Relaxed surfaces of InSe (P63/mmc)

Miller indices refer to the conventional cell with roughly a = 4.0 Å, c = 16.4 Å. A slab's termination, or an adsorbate's site, needn't be the most stable one. Unless it was free, the lattice is the bulk crystal's, which may come from another functional.

A (0001) slab (4 In and 4 Se atoms), relaxed in LDA:
8
Lattice="3.9667 0 0 -1.9833 3.4352 0 0 0 27.8531" pbc="T T F"
Se 0 2.29 7.177
In 1.983 1.145 8.444
In 1.983 1.145 11.184
Se 0 2.29 12.455
Se 1.983 1.145 15.398
In 0 2.29 16.669
In 0 2.29 19.409
Se 1.983 1.145 20.676
